Relaxed structures from a DFT study of an N vacancy near the interface of Si4O5N2 on Si(001)

They can include metastable forms and reference structures, such as a clean host or a free molecule. Learned potentials proposed many of the starting structures, and made any amorphous part.

A periodic cell (H6N21O54Si154, net moment 1 μB), relaxed in r2SCAN:
235
Lattice="11.5491 0 0 0 11.5491 0 -0.5436 -0.5228 28.8671" pbc="T T T"
O 10.898 7.363 0.158
O 3.277 11.32 0.301
O 0.372 11.356 0.295
Si 10.277 11.402 0.507
Si 9.281 3.86 0.591
O 5.115 6.035 0.574
Si 4.546 7.551 0.622
Si 4.922 11.256 0.593
Si 2.198 3.568 0.652
Si 5.202 3.297 0.822
Si 9.451 7.471 1
Si 2.253 7.599 1.011
Si 1.825 11.357 1.108
Si 9.548 1.791 1.804
O 5.568 8.097 1.771
Si 5.453 5.258 2.023
Si 1.778 5.535 2.015
Si 9.532 9.588 1.98
Si 5.474 1.46 2.115
Si 1.827 1.833 2.221
Si 9.346 5.54 2.234
Si 5.523 9.675 2.256
Si 1.8 9.434 2.373
Si 7.569 1.728 3.253
Si 11.343 1.863 3.402
Si 7.362 5.63 3.418
Si 11.384 5.566 3.418
Si 7.591 9.668 3.39
Si 3.634 5.572 3.497
Si 11.327 9.463 3.517
Si 3.689 1.729 3.616
Si 3.682 9.572 3.719
Si 7.481 3.662 4.721
Si 7.479 7.629 4.707
Si 7.569 -0.051 4.818
Si 11.367 3.709 4.848
Si 11.345 7.505 4.807
Si 11.356 11.458 4.782
Si 3.69 3.693 4.902
Si 3.688 7.524 4.864
Si 3.637 11.453 5.039
Si 9.397 7.546 6.128
Si 1.665 -0.105 6.248
Si 5.647 -0.109 6.221
Si 9.468 -0.094 6.189
Si 1.737 3.691 6.225
Si 5.633 3.683 6.207
Si 9.403 3.711 6.151
Si 1.726 7.545 6.178
Si 5.625 7.572 6.183
Si 5.64 5.639 7.542
Si 9.414 5.641 7.527
Si 1.704 9.484 7.53
Si 9.439 9.489 7.504
Si 1.72 1.792 7.607
Si 5.619 1.782 7.592
Si 9.447 1.807 7.565
Si 1.739 5.638 7.565
Si 5.609 9.495 7.551
Si 3.674 1.77 8.922
Si 7.532 1.777 8.942
Si 3.691 5.646 8.904
Si 7.531 5.647 8.932
Si 11.349 5.644 8.914
Si 3.643 9.507 8.871
Si 7.535 9.501 8.904
Si 11.353 9.495 8.899
Si 11.36 1.793 8.954
Si -0.177 -0.15 10.306
Si 3.658 -0.155 10.28
Si 7.524 -0.148 10.313
Si -0.177 3.713 10.288
Si 3.681 3.701 10.257
Si 7.524 3.709 10.265
Si -0.174 7.595 10.266
Si 3.661 7.603 10.25
Si 7.534 7.592 10.272
Si 1.768 3.68 11.633
Si 5.602 3.723 11.615
Si 9.436 3.673 11.614
Si 9.465 7.615 11.625
Si 5.589 7.666 11.603
Si 1.762 -0.159 11.682
Si 5.567 -0.149 11.656
Si 9.455 -0.144 11.678
Si 1.748 7.566 11.65
Si 9.489 5.634 12.86
Si 5.55 5.717 12.867
Si 1.746 1.773 13.048
Si 5.571 1.792 12.978
Si 9.436 1.783 13.037
Si 1.757 5.602 12.975
Si 1.808 9.469 13.071
Si 5.624 9.525 13.1
Si 9.45 9.501 13.07
Si 7.53 5.791 14.074
Si -0.206 5.469 14.278
Si 3.697 5.692 14.323
Si -0.194 1.742 14.419
Si 7.471 1.746 14.358
Si 3.695 1.844 14.398
Si -0.146 9.429 14.391
Si 3.722 9.455 14.513
Si 7.559 9.619 14.512
Si 7.354 3.86 15.303
Si -0.116 7.397 15.569
Si 7.545 7.559 15.635
Si 3.792 -0.079 15.749
Si 3.629 3.815 15.746
Si -0.197 -0.21 15.771
Si -0.247 3.626 15.85
Si 3.731 7.488 15.901
Si 7.604 0.001 16.013
Si 1.787 0.318 16.84
H 1.728 1.82 16.779
Si 9.088 3.848 16.778
Si 5.644 4.42 16.812
Si 9.508 7.087 16.829
Si 5.777 6.778 16.959
Si 1.685 6.885 16.977
Si 1.731 4.402 17.073
Si 5.583 -0.073 17.31
Si 9.639 -0.088 17.419
N 9.306 5.422 17.438
O 8.355 2.733 17.822
O 5.306 10.072 18.189
O 9.238 10.087 18.183
N 5.674 1.298 18.44
O 6.072 3.907 18.351
O 1.361 7.716 18.37
O 6.25 6.911 18.529
N 9.817 7.604 18.487
O 10.219 0.855 18.648
Si 6.934 2.555 18.631
O 2.051 3.851 18.597
Si 9.71 5.97 18.989
Si 1.863 0.161 19.141
Si 9.302 8.97 19.354
O 11.107 5.328 19.515
Si 4.377 9.901 19.547
N 3.525 -0.127 19.589
O 3.409 8.593 19.61
Si 4.548 1.28 19.792
N 1.07 1.587 19.829
Si 7.117 7.005 19.897
Si 1.875 8.067 19.86
Si 1.953 3.059 20.016
N 7.756 8.614 19.997
Si 11.02 0.965 20.095
O 7.411 2.26 20.143
N 8.466 5.874 20.136
N 3.514 2.518 20.545
O 1.17 9.304 20.614
O 10.202 9.46 20.639
O 1.551 6.717 20.739
O 7.569 -0.356 20.836
O 5.386 9.707 20.8
Si 0.432 5.521 20.88
H 6.131 6.788 20.956
Si -0.021 10.364 21.038
O 10.166 1.966 21.071
O 1.254 4.112 21.083
Si 6.99 9.692 21.064
N 5.347 1.095 21.349
Si 7.027 1.125 21.264
Si 9.004 5.545 21.73
N 10.729 5.828 22.047
H 2.852 0.557 22.069
Si 3.867 1.611 22.059
O 8.735 3.999 22.1
Si 9.253 2.486 22.314
O 7.914 1.581 22.537
O 8.055 6.546 22.592
O 7.299 9.172 22.58
O 0.382 10.739 22.607
O 5.614 7.356 23.349
Si 7.204 7.724 23.304
O 3.947 2.069 23.625
O 10.118 2.397 23.658
Si 10.932 6.126 23.734
H 1.233 4.695 23.765
O 10.742 7.712 24.066
Si 0.948 10.99 24.138
O 2.474 -0.009 24.336
N 0.841 5.443 24.322
O 3.213 8.071 24.272
H 7.085 4.305 24.402
O 9.627 5.483 24.474
Si 4.68 7.484 24.664
O 0.05 0.593 24.826
Si 3.559 1.072 24.895
N 7.802 7.714 24.91
N 0.846 9.493 24.976
Si 10.441 1.682 25.059
N 7.1 4.93 25.195
Si 8.373 6.065 25.328
Si 10.88 8.771 25.294
O 4.881 0.282 25.399
O 4.581 6.015 25.38
Si 2.168 8.529 25.448
O 9.758 9.928 25.398
O 9.16 0.928 25.696
N 5.34 8.61 25.787
Si 1.342 5.579 25.97
Si 7.02 8.817 26.008
N 7.235 10.541 25.999
O 3.01 1.988 26.112
O 10.893 2.857 26.051
Si 5.718 5.142 26.178
O 1.784 7.121 26.164
Si 8.861 10.99 26.256
O 2.474 4.509 26.421
Si 5.898 -0.085 26.628
O 2.921 9.424 26.557
O 10.877 7.967 26.698
N 5.088 3.67 26.797
N 8.869 6.182 26.948
Si 3.391 3.305 27.015
N 0.007 5.313 27.03
Si 4.395 9.111 27.121
O 6.458 1.284 27.293
Si -0.408 3.686 27.401
O 6.281 6.037 27.425
Si 10.455 6.571 27.423
O 7.415 8.388 27.532
N 5.055 10.534 27.846
O 9.18 10.93 27.848
Si 6.081 2.747 27.918
Si 7.612 6.812 27.944
O 0.731 2.865 28.189
O 4.281 7.895 28.166
O 7.465 3.418 28.425
O 9.933 3.708 28.443
H 1.201 7.326 28.519
N 3.193 2.987 28.729

A periodic cell (H6N21O54Si154, charge -1), relaxed in r2SCAN:
235
Lattice="11.5491 0 0 0 11.5491 0 -0.5436 -0.5228 28.8671" pbc="T T T"
O 10.927 7.33 0.121
O 3.312 11.325 0.323
O 0.409 11.354 0.299
Si 9.321 3.846 0.526
Si 10.313 11.421 0.496
O 5.145 6.037 0.579
Si 4.573 7.551 0.633
Si 4.956 11.263 0.618
Si 2.194 3.577 0.659
Si 5.189 3.292 0.825
Si 9.492 7.464 0.983
Si 2.277 7.597 1.013
Si 1.856 11.358 1.122
Si 9.573 1.798 1.795
O 5.568 8.084 1.811
Si 5.479 5.249 2.022
Si 1.806 5.537 2.029
Si 9.567 9.585 1.96
Si 5.489 1.466 2.131
Si 1.845 1.835 2.231
Si 9.415 5.521 2.193
Si 5.547 9.67 2.276
Si 1.826 9.429 2.38
Si 7.593 1.723 3.253
Si 11.358 1.859 3.407
Si 7.416 5.602 3.386
Si 11.415 5.561 3.429
Si 7.626 9.65 3.385
Si 3.665 5.565 3.505
Si 11.348 9.456 3.516
Si 3.703 1.724 3.631
Si 3.702 9.565 3.734
Si 7.505 3.653 4.723
Si 7.509 7.602 4.693
Si 7.589 -0.067 4.812
Si 11.36 7.498 4.815
Si 11.367 11.448 4.784
Si 3.705 3.687 4.914
Si 11.383 3.701 4.858
Si 3.705 7.514 4.876
Si 3.647 11.444 5.051
Si 9.41 7.527 6.137
Si 9.48 -0.111 6.192
Si 1.75 3.679 6.237
Si 5.652 3.67 6.212
Si 9.417 3.697 6.161
Si 1.74 7.53 6.19
Si 5.651 7.549 6.18
Si 5.664 11.422 6.221
Si 1.672 11.43 6.255
Si 9.417 5.623 7.544
Si 1.708 9.469 7.541
Si 9.444 9.473 7.512
Si 1.726 1.775 7.615
Si 5.63 1.763 7.594
Si 9.456 1.787 7.571
Si 1.744 5.622 7.582
Si 5.652 5.622 7.554
Si 5.622 9.474 7.551
Si 3.681 1.745 8.925
Si 7.539 1.75 8.947
Si 3.699 5.627 8.918
Si 11.351 5.623 8.932
Si 3.65 9.485 8.874
Si 7.539 9.48 8.915
Si 11.355 9.477 8.911
Si 11.364 1.772 8.963
Si 7.532 5.62 8.957
Si -0.181 -0.168 10.32
Si 3.657 -0.179 10.289
Si 7.521 -0.171 10.326
Si -0.18 3.687 10.303
Si 3.684 3.67 10.263
Si 7.521 3.668 10.285
Si -0.18 7.577 10.282
Si 3.656 7.587 10.263
Si 7.529 7.574 10.289
Si 9.433 3.634 11.634
Si 1.77 3.657 11.639
Si 5.594 3.663 11.636
Si 5.579 7.645 11.62
Si 9.457 7.593 11.644
Si 1.758 -0.183 11.694
Si 5.562 -0.179 11.671
Si 9.449 -0.167 11.696
Si 1.739 7.548 11.667
Si 5.541 5.673 12.849
Si 9.485 5.602 12.865
Si 5.546 1.734 13.031
Si 1.75 5.576 12.981
Si 9.425 1.747 13.074
Si 1.742 1.751 13.057
Si 1.786 9.45 13.095
Si 5.602 9.507 13.128
Si 9.44 9.481 13.091
Si 7.513 5.756 14.056
Si -0.214 5.436 14.283
Si 3.703 5.655 14.309
Si -0.185 1.71 14.436
Si 7.453 1.71 14.405
Si -0.168 9.403 14.426
Si 3.654 1.785 14.457
Si 3.694 9.431 14.543
Si 7.544 9.599 14.533
Si 7.299 3.849 15.311
Si -0.108 7.355 15.579
Si 7.524 7.52 15.61
Si 3.605 3.788 15.747
Si -0.195 -0.223 15.801
Si 3.675 -0.133 15.845
Si -0.274 3.588 15.858
Si 3.726 7.44 15.883
Si 7.57 -0.04 16.081
Si 9.036 3.817 16.771
Si 5.589 4.456 16.827
Si 9.489 7.04 16.785
Si 1.71 6.794 16.962
Si 5.768 6.811 16.988
Si 1.697 0.089 17.108
H 1.702 1.59 17.147
Si 1.71 4.347 17.068
Si 5.506 -0.09 17.346
Si 9.658 -0.02 17.449
N 9.276 5.385 17.426
O 8.238 2.727 17.797
O 5.207 10.07 18.222
O 9.525 10.187 18.344
O 5.98 3.921 18.358
O 1.445 7.588 18.364
N 9.806 7.575 18.416
N 5.596 1.29 18.469
O 6.382 7.061 18.497
O 10.168 1.109 18.555
Si 6.834 2.57 18.629
O 1.965 3.715 18.566
Si 9.717 5.954 18.963
Si 9.558 8.943 19.377
Si 1.709 -0.048 19.494
O 11.098 5.307 19.494
Si 2.638 7.132 19.502
Si 4.319 9.886 19.618
N 3.46 -0.138 19.706
Si 4.474 1.265 19.829
O 3.225 8.728 19.772
N 0.967 1.547 19.927
Si 7.226 7.13 19.882
Si 1.889 3.012 20.029
Si 10.799 1.366 20.054
O 7.315 2.341 20.147
N 8.487 5.914 20.135
N 7.98 8.702 20.063
O 10.772 9.132 20.495
N 3.455 2.509 20.575
O 7.551 -0.266 20.805
O 1.518 6.718 20.773
O 5.466 9.67 20.758
O 10.036 2.536 20.886
Si 0.428 5.528 20.859
H 6.213 6.971 20.927
O 10.574 0.049 20.976
Si 7.065 9.759 21.046
Si 0.149 10.404 20.993
O 1.209 4.088 21.067
Si 6.987 1.191 21.265
N 5.31 1.113 21.388
Si 8.991 5.63 21.741
N 10.717 5.817 22.04
H 2.809 0.601 22.149
Si 3.835 1.642 22.095
Si 9.183 2.684 22.278
O 8.547 4.167 22.273
O 7.928 1.666 22.494
O 0.792 10.41 22.513
O 8.114 6.702 22.587
O 7.324 9.291 22.599
Si 7.237 7.839 23.31
O 5.651 7.441 23.364
O 10.136 2.461 23.556
H 1.57 5.289 23.631
O 3.95 2.091 23.666
Si 10.946 6.175 23.702
O 10.733 7.777 23.988
Si 1.075 10.89 24.061
H 7.074 4.409 24.328
N 0.855 5.503 24.317
O 3.232 8.084 24.324
O 2.552 -0.054 24.404
O 0.052 0.522 24.483
O 9.675 5.548 24.511
Si 4.717 7.527 24.679
Si 3.6 1.076 24.926
Si 10.528 1.655 24.89
N 7.829 7.771 24.924
N 0.885 9.476 25.027
N 7.115 4.967 25.171
Si 8.383 6.11 25.314
Si 10.903 8.764 25.265
O 4.944 0.323 25.429
O 4.609 6.043 25.37
O 9.796 9.925 25.417
Si 2.196 8.511 25.517
O 9.264 0.93 25.609
N 5.374 8.646 25.813
O -0.443 2.741 25.936
Si 1.352 5.578 25.963
Si 7.057 8.855 26.034
N 7.286 10.578 26.026
O 3.037 1.972 26.153
Si 5.739 5.162 26.166
O 1.852 7.096 26.244
Si 8.921 11.027 26.234
O 2.483 4.502 26.409
O 10.902 7.901 26.637
O 2.947 9.419 26.619
Si 5.951 -0.052 26.658
N 5.101 3.692 26.799
N 8.858 6.182 26.944
Si 3.404 3.314 27.018
N -0.01 5.255 26.972
Si 4.437 9.134 27.152
O 6.517 1.319 27.323
Si -0.386 3.602 27.296
O 6.288 6.057 27.42
Si 10.457 6.526 27.384
O 7.441 8.407 27.557
O 9.241 11.005 27.831
Si 6.077 2.772 27.934
Si 7.621 6.821 27.948
N 5.097 10.563 27.871
O 0.705 2.861 28.221
O 9.846 3.541 28.202
O 4.349 7.922 28.205
O 7.407 3.486 28.513
H 1.209 7.314 28.527
N 3.184 3.006 28.733

A periodic cell (H6N21O54Si154, charge -1), relaxed in r2SCAN:
235
Lattice="11.5491 0 0 0 11.5491 0 -0.5436 -0.5228 28.8671" pbc="T T T"
O 10.92 7.27 0.144
O 0.397 11.345 0.311
O 3.302 11.313 0.327
Si 9.305 3.813 0.51
Si 10.303 11.391 0.526
O 5.123 6.014 0.585
Si 4.566 7.532 0.646
Si 4.946 11.237 0.616
Si 2.177 3.554 0.657
Si 5.155 3.259 0.81
Si 9.481 7.439 0.99
Si 2.27 7.589 1.016
Si 1.848 11.348 1.129
Si 9.57 1.783 1.805
O 5.559 8.062 1.828
Si 5.46 5.217 2.02
Si 1.803 5.527 2.027
Si 9.567 9.56 1.978
Si 5.482 1.446 2.132
Si 1.843 1.825 2.242
Si 9.404 5.492 2.187
Si 5.542 9.653 2.279
Si 1.824 9.421 2.387
Si 7.586 1.722 3.255
Si 11.356 1.86 3.415
Si 7.405 5.588 3.381
Si 11.409 5.558 3.423
Si 7.622 9.644 3.391
Si 3.659 5.562 3.51
Si 11.35 9.454 3.53
Si 3.703 1.722 3.638
Si 3.701 9.566 3.742
Si 7.505 3.653 4.728
Si 7.509 7.595 4.692
Si 7.59 -0.064 4.815
Si 11.364 7.496 4.819
Si 11.368 11.454 4.793
Si 3.707 3.689 4.92
Si 11.385 3.707 4.861
Si 3.708 7.516 4.881
Si 3.65 11.448 5.06
Si 9.414 7.541 6.138
Si 5.669 -0.11 6.229
Si 9.481 -0.093 6.2
Si 1.753 3.694 6.242
Si 5.655 3.685 6.218
Si 9.421 3.713 6.165
Si 1.743 7.541 6.196
Si 5.655 7.561 6.186
Si 1.675 -0.103 6.263
Si 9.43 5.643 7.545
Si 1.716 9.487 7.545
Si 9.452 9.491 7.516
Si 1.732 1.796 7.622
Si 5.639 1.785 7.602
Si 9.462 1.81 7.579
Si 1.753 5.639 7.59
Si 5.662 5.639 7.561
Si 5.634 9.493 7.557
Si 3.69 1.78 8.93
Si 3.709 5.653 8.925
Si 11.361 5.65 8.941
Si 3.661 9.517 8.876
Si 7.551 9.514 8.924
Si 11.365 9.507 8.917
Si 7.548 1.79 8.96
Si 11.373 1.804 8.971
Si 7.55 5.657 8.958
Si -0.165 -0.133 10.327
Si 3.672 -0.141 10.29
Si 7.538 -0.129 10.335
Si -0.168 3.718 10.318
Si 3.695 3.704 10.278
Si 7.542 3.719 10.294
Si -0.162 7.611 10.287
Si 3.676 7.62 10.261
Si 7.55 7.608 10.296
Si 5.614 3.734 11.639
Si 5.598 7.695 11.62
Si 1.778 -0.13 11.699
Si 5.576 -0.119 11.673
Si 9.468 -0.114 11.706
Si 1.78 3.693 11.66
Si 9.448 3.674 11.656
Si 1.765 7.592 11.665
Si 9.479 7.643 11.653
Si 5.541 5.74 12.872
Si 9.507 5.654 12.874
Si 5.588 1.811 13.018
Si 1.773 5.629 12.988
Si 1.762 1.793 13.088
Si 9.449 1.79 13.107
Si 1.821 9.499 13.084
Si 9.462 9.539 13.099
Si 5.632 9.561 13.118
Si 7.528 5.803 14.055
Si -0.185 5.504 14.294
Si 7.469 1.727 14.433
Si 3.712 1.884 14.44
Si 3.7 5.732 14.352
Si -0.128 9.48 14.411
Si -0.164 1.75 14.486
Si 3.73 9.513 14.53
Si 7.562 9.668 14.536
Si 7.349 3.883 15.296
Si -0.117 7.446 15.568
Si 7.528 7.586 15.589
Si 3.783 -0.035 15.786
Si 3.637 3.866 15.795
Si -0.142 -0.205 15.852
Si -0.211 3.674 15.876
Si 3.715 7.554 15.909
Si 7.576 -0.021 16.142
H 1.754 1.856 16.739
Si 9.111 3.907 16.736
Si 5.666 4.502 16.824
Si 9.479 7.139 16.79
Si 5.767 6.857 16.944
Si 1.833 0.37 16.971
Si 1.667 6.995 17.012
Si 1.742 4.532 17.115
Si 5.479 -0.001 17.444
N 9.285 5.479 17.393
Si 9.69 -0.03 17.484
O 8.38 2.823 17.787
N 5.654 1.51 18.335
O 6.139 4.051 18.37
N 9.737 7.659 18.434
O 1.32 7.817 18.395
O 10.3 1.142 18.481
O 6.26 7.048 18.494
O 4.979 10.335 18.468
O 9.4 10.258 18.463
Si 6.963 2.651 18.582
O 2.064 4.133 18.678
Si 9.649 6.029 18.953
Si 2.376 0.59 19.226
O 11.029 5.385 19.51
Si 9.379 8.972 19.454
Si 4.4 1.718 19.62
N 1.17 1.812 19.795
O 3.4 8.351 19.811
Si 4.101 9.856 19.847
Si 11.127 1.191 19.907
Si 7.097 7.095 19.882
Si 1.773 8.162 19.938
N 7.776 8.682 20.033
O 7.435 2.274 20.076
Si 1.96 3.303 20.085
N 8.412 5.93 20.109
O -0.081 -0.349 20.217
N 2.792 10.833 20.168
N 3.551 2.943 20.671
O 10.43 9.044 20.717
O 7.441 -0.335 20.829
O 1.405 6.797 20.799
Si 0.314 5.609 20.895
H 6.095 6.869 20.924
O 5.313 9.641 20.936
Si 0.372 9.825 20.945
O 10.185 1.922 21.028
Si 6.918 9.705 21.093
N 5.218 1.22 21.153
Si 6.915 1.166 21.168
O 1.135 4.226 21.161
Si 8.935 5.552 21.697
H 2.667 0.969 22.043
Si 3.852 1.825 22.022
O 8.719 3.986 22.004
N 10.624 5.871 22.055
Si 9.208 2.46 22.222
O 7.829 1.607 22.445
O 0.733 10.276 22.506
O 7.974 6.497 22.607
O 7.301 9.174 22.605
Si 7.181 7.722 23.304
O 5.591 7.36 23.368
O 4.091 2.04 23.642
O 10.025 2.385 23.608
H 1.29 4.822 23.646
Si 10.883 6.124 23.725
Si 1.063 10.831 24.009
O 10.719 7.706 24.087
O 2.545 -0.071 24.291
N 0.804 5.435 24.288
O 3.207 8.056 24.324
O 0.032 0.464 24.436
H 7.051 4.291 24.406
O 9.606 5.46 24.491
Si 4.68 7.483 24.691
Si 3.619 1.023 24.854
Si 10.52 1.586 24.907
N 7.789 7.695 24.913
N 0.874 9.456 25.045
N 7.078 4.907 25.206
Si 8.348 6.047 25.326
Si 10.905 8.733 25.326
O 4.92 0.231 25.412
O 4.573 6.015 25.414
Si 2.172 8.47 25.518
O 9.773 9.868 25.46
O 9.285 0.874 25.683
N 5.354 8.611 25.808
O -0.415 2.688 25.924
Si 1.32 5.515 25.93
Si 7.039 8.81 26.014
N 7.272 10.534 26.023
O 3.041 1.917 26.089
Si 5.706 5.127 26.194
O 1.8 7.039 26.2
Si 8.903 10.971 26.275
O 2.442 4.427 26.366
Si 5.931 -0.099 26.645
O 2.924 9.35 26.641
O 10.909 7.891 26.712
N 5.07 3.653 26.803
N 8.854 6.154 26.947
Si 3.378 3.25 26.982
N -0.028 5.212 26.971
Si 4.426 9.095 27.155
O 6.485 1.283 27.3
Si -0.41 3.558 27.284
O 6.28 6.016 27.442
Si 10.453 6.49 27.403
O 7.427 8.371 27.541
Si 6.048 2.728 27.929
Si 7.614 6.794 27.949
N 5.08 10.528 27.87
O 9.196 10.939 27.875
O 9.794 3.488 28.15
O 0.653 2.827 28.249
O 4.361 7.887 28.215
O 7.37 3.44 28.531
H 1.206 7.307 28.527
N 3.153 2.957 28.705

A periodic cell (H6N21O54Si154, charge -1), relaxed in r2SCAN:
235
Lattice="11.5491 0 0 0 11.5491 0 -0.5436 -0.5228 28.8671" pbc="T T T"
O 10.931 7.314 0.121
O 3.31 11.331 0.321
O 0.409 11.362 0.303
Si 9.323 3.837 0.504
Si 10.314 11.416 0.5
O 5.143 6.038 0.582
Si 4.577 7.555 0.636
Si 4.955 11.263 0.61
Si 2.189 3.583 0.673
Si 5.175 3.29 0.824
Si 9.495 7.462 0.978
Si 2.28 7.604 1.008
Si 1.857 11.365 1.123
Si 9.575 1.799 1.792
O 5.566 8.086 1.821
Si 5.478 5.247 2.022
Si 1.81 5.548 2.035
Si 9.571 9.582 1.961
Si 5.487 1.465 2.131
Si 1.848 1.839 2.241
Si 9.423 5.514 2.179
Si 5.548 9.675 2.273
Si 1.828 9.435 2.379
Si 7.593 1.731 3.25
Si 11.357 1.866 3.409
Si 7.422 5.602 3.377
Si 11.415 5.57 3.428
Si 7.628 9.657 3.383
Si 3.669 5.575 3.51
Si 11.35 9.464 3.519
Si 3.706 1.73 3.638
Si 3.703 9.576 3.734
Si 7.506 3.66 4.723
Si 7.512 7.606 4.687
Si 7.59 -0.058 4.811
Si 11.36 7.507 4.815
Si 11.365 11.458 4.788
Si 3.707 3.697 4.917
Si 11.382 3.711 4.858
Si 3.708 7.526 4.877
Si 3.648 11.453 5.057
Si 9.409 7.542 6.137
Si 9.477 -0.096 6.198
Si 1.749 3.692 6.238
Si 5.653 3.684 6.214
Si 9.417 3.71 6.164
Si 1.74 7.543 6.189
Si 5.654 7.562 6.179
Si 5.667 11.435 6.225
Si 1.67 -0.106 6.258
Si 9.417 5.64 7.544
Si 1.706 9.482 7.541
Si 9.441 9.488 7.516
Si 1.724 1.79 7.617
Si 5.631 1.779 7.598
Si 9.451 1.804 7.579
Si 1.743 5.638 7.581
Si 5.652 5.638 7.554
Si 5.625 9.487 7.554
Si 3.679 1.763 8.926
Si 3.697 5.646 8.917
Si 11.351 5.643 8.932
Si 3.649 9.501 8.873
Si 7.537 9.5 8.924
Si 11.353 9.494 8.913
Si 7.535 1.775 8.961
Si 11.363 1.791 8.968
Si 7.532 5.645 8.957
Si -0.181 -0.151 10.323
Si 3.653 -0.163 10.288
Si 7.518 -0.148 10.338
Si -0.181 3.709 10.305
Si 3.678 3.692 10.261
Si 7.516 3.704 10.294
Si -0.181 7.596 10.285
Si 3.654 7.605 10.264
Si 7.527 7.593 10.297
Si 1.768 3.678 11.643
Si 5.582 3.705 11.639
Si 9.433 3.665 11.638
Si 9.458 7.616 11.649
Si 5.573 7.67 11.625
Si 1.758 -0.164 11.699
Si 5.551 -0.153 11.677
Si 9.45 -0.143 11.702
Si 1.739 7.571 11.67
Si 9.486 5.63 12.878
Si 5.511 5.709 12.873
Si 5.539 1.775 13.019
Si 1.747 5.601 12.985
Si 1.739 1.773 13.059
Si 9.427 1.778 13.073
Si 1.787 9.47 13.103
Si 5.596 9.529 13.132
Si 9.441 9.504 13.097
Si 7.5 5.767 14.051
Si -0.206 5.461 14.299
Si -0.186 1.736 14.441
Si 7.447 1.722 14.387
Si 3.655 1.835 14.45
Si 3.669 5.709 14.352
Si -0.167 9.434 14.435
Si 7.539 9.626 14.531
Si 3.692 9.469 14.558
Si 7.302 3.852 15.299
Si -0.127 7.386 15.595
Si 7.5 7.537 15.591
Si -0.192 -0.193 15.809
Si 3.701 -0.078 15.825
Si 3.58 3.831 15.769
Si -0.267 3.614 15.874
Si 3.683 7.5 15.948
Si 7.575 -0.012 16.07
Si 9.037 3.808 16.766
Si 5.598 4.451 16.816
Si 9.447 7.029 16.767
H 1.71 1.705 17.022
Si 5.757 6.812 16.971
Si 1.728 0.201 17.051
Si 1.692 4.425 17.121
Si 1.638 6.925 17.086
Si 5.52 -0.069 17.344
N 9.259 5.376 17.415
Si 9.648 -0.025 17.456
O 8.254 2.722 17.797
O 5.235 10.083 18.217
O 9.401 10.154 18.274
O 6.004 3.934 18.353
N 9.726 7.57 18.386
N 5.611 1.312 18.464
O 6.297 7.004 18.513
O 1.32 7.761 18.459
O 10.168 1.048 18.594
Si 6.853 2.575 18.636
O 2.023 3.835 18.618
Si 9.679 5.961 18.953
Si 9.446 8.938 19.344
Si 1.726 0.015 19.423
O 11.085 5.35 19.487
Si 4.333 9.917 19.607
N 3.483 -0.114 19.667
O 3.318 8.664 19.723
Si 4.487 1.284 19.825
N 0.987 1.594 19.878
Si 7.165 7.096 19.886
Si 1.896 3.038 20.04
Si 1.722 8.196 20.021
N 7.874 8.678 20.027
Si 10.854 1.232 20.096
N 8.454 5.9 20.128
O 7.332 2.334 20.153
O 10.608 9.071 20.46
N 3.467 2.53 20.578
O 7.551 -0.282 20.807
O 1.507 6.712 20.791
O 5.431 9.7 20.786
O 10.793 -0.128 20.936
O 10.057 2.378 20.941
Si 0.399 5.526 20.867
H 6.162 6.91 20.936
Si 0.376 10.103 20.855
Si 7.035 9.75 21.049
O 1.205 4.111 21.088
Si 6.994 1.179 21.268
N 5.316 1.121 21.381
Si 8.966 5.599 21.732
N 10.69 5.8 22.038
H 2.812 0.602 22.13
Si 3.839 1.642 22.092
O 8.561 4.117 22.229
Si 9.19 2.629 22.295
O 7.915 1.636 22.517
O 0.946 10.344 22.453
O 8.082 6.661 22.581
O 7.314 9.264 22.592
Si 7.224 7.814 23.305
O 5.638 7.419 23.362
O 10.12 2.47 23.597
O 3.946 2.088 23.666
H 1.343 4.847 23.661
Si 10.929 6.139 23.703
O 10.751 7.734 24.015
Si 1.105 10.855 23.984
N 0.839 5.455 24.294
O 3.234 8.084 24.312
O 2.566 -0.071 24.401
O 0.061 0.487 24.401
H 7.066 4.377 24.352
O 9.641 5.52 24.492
Si 4.71 7.519 24.679
Si 3.602 1.061 24.92
Si 10.566 1.616 24.884
N 7.819 7.755 24.917
N 0.885 9.471 25.008
N 7.1 4.955 25.18
Si 8.37 6.096 25.314
Si 10.915 8.751 25.271
O 4.958 0.322 25.419
O 4.598 6.043 25.387
O 9.789 9.894 25.422
Si 2.186 8.499 25.498
O 9.309 0.904 25.629
N 5.372 8.645 25.807
O -0.372 2.691 25.934
Si 1.341 5.547 25.938
Si 7.056 8.85 26.025
N 7.291 10.573 26.024
O 3.043 1.949 26.157
Si 5.728 5.158 26.176
O 1.82 7.072 26.196
Si 8.932 11.006 26.238
O 2.469 4.472 26.388
O 2.934 9.381 26.624
Si 5.955 -0.055 26.652
O 10.91 7.896 26.651
N 5.091 3.687 26.804
N 8.859 6.177 26.94
Si 3.397 3.297 27.014
N -0.014 5.234 26.969
Si 4.433 9.127 27.146
O 6.517 1.315 27.326
Si -0.388 3.576 27.284
O 6.288 6.051 27.427
Si 10.461 6.514 27.382
O 7.44 8.402 27.549
O 9.237 10.979 27.839
Si 6.067 2.765 27.937
Si 7.623 6.819 27.943
N 5.089 10.562 27.861
O 9.807 3.497 28.136
O 4.365 7.921 28.21
O 0.673 2.859 28.261
O 7.384 3.488 28.535
H 1.216 7.313 28.518
N 3.171 3.005 28.733
